Relaxed structures: Cu4SnN4

In Cu4SnN4, every N atom was replaced by P or As. Each began in the structure of Cu4SnN4, and the atoms and the lattice relaxed within its symmetry.

Cu4SnN4 (P-43m), relaxed in r2SCAN (VASP):
{"group": "P-43m", "cell": {"a": 4.75}, "sites": [["Cu", "1a", 0, 0, 0], ["Cu", "3d", 0, 0, 0.5], ["N", "4e", 0.2445, 0.2445, 0.7555], ["Sn", "1b", 0.5, 0.5, 0.5]]}

Cu4SnN4 (P-43m), relaxed in r2SCAN+D3(BJ) (VASP):
{"group": "P-43m", "cell": {"a": 4.73}, "sites": [["Cu", "1a", 0, 0, 0], ["Cu", "3d", 0, 0, 0.5], ["N", "4e", 0.2448, 0.2448, 0.7552], ["Sn", "1b", 0.5, 0.5, 0.5]]}

Cu4SnP4 (P-43m), relaxed in PBE (VASP):
{"group": "P-43m", "cell": {"a": 5.519}, "sites": [["Cu", "1a", 0, 0, 0], ["Cu", "3d", 0, 0, 0.5], ["P", "4e", 0.2382, 0.2382, 0.7618], ["Sn", "1b", 0.5, 0.5, 0.5]]}

Cu4SnAs4 (P-43m), unstable to distortion according to a learned potential, relaxed in PBE (VASP):
{"group": "P-43m", "cell": {"a": 5.774}, "sites": [["As", "4e", 0.2379, 0.2379, 0.7621], ["Cu", "1a", 0, 0, 0], ["Cu", "3d", 0, 0, 0.5], ["Sn", "1b", 0.5, 0.5, 0.5]]}

Cu4SnAs4 (P-43m), unstable to distortion according to a learned potential, relaxed in r2SCAN+D3(BJ) (VASP):
{"group": "P-43m", "cell": {"a": 5.656}, "sites": [["As", "4e", 0.2394, 0.2394, 0.7606], ["Cu", "1a", 0, 0, 0], ["Cu", "3d", 0, 0, 0.5], ["Sn", "1b", 0.5, 0.5, 0.5]]}
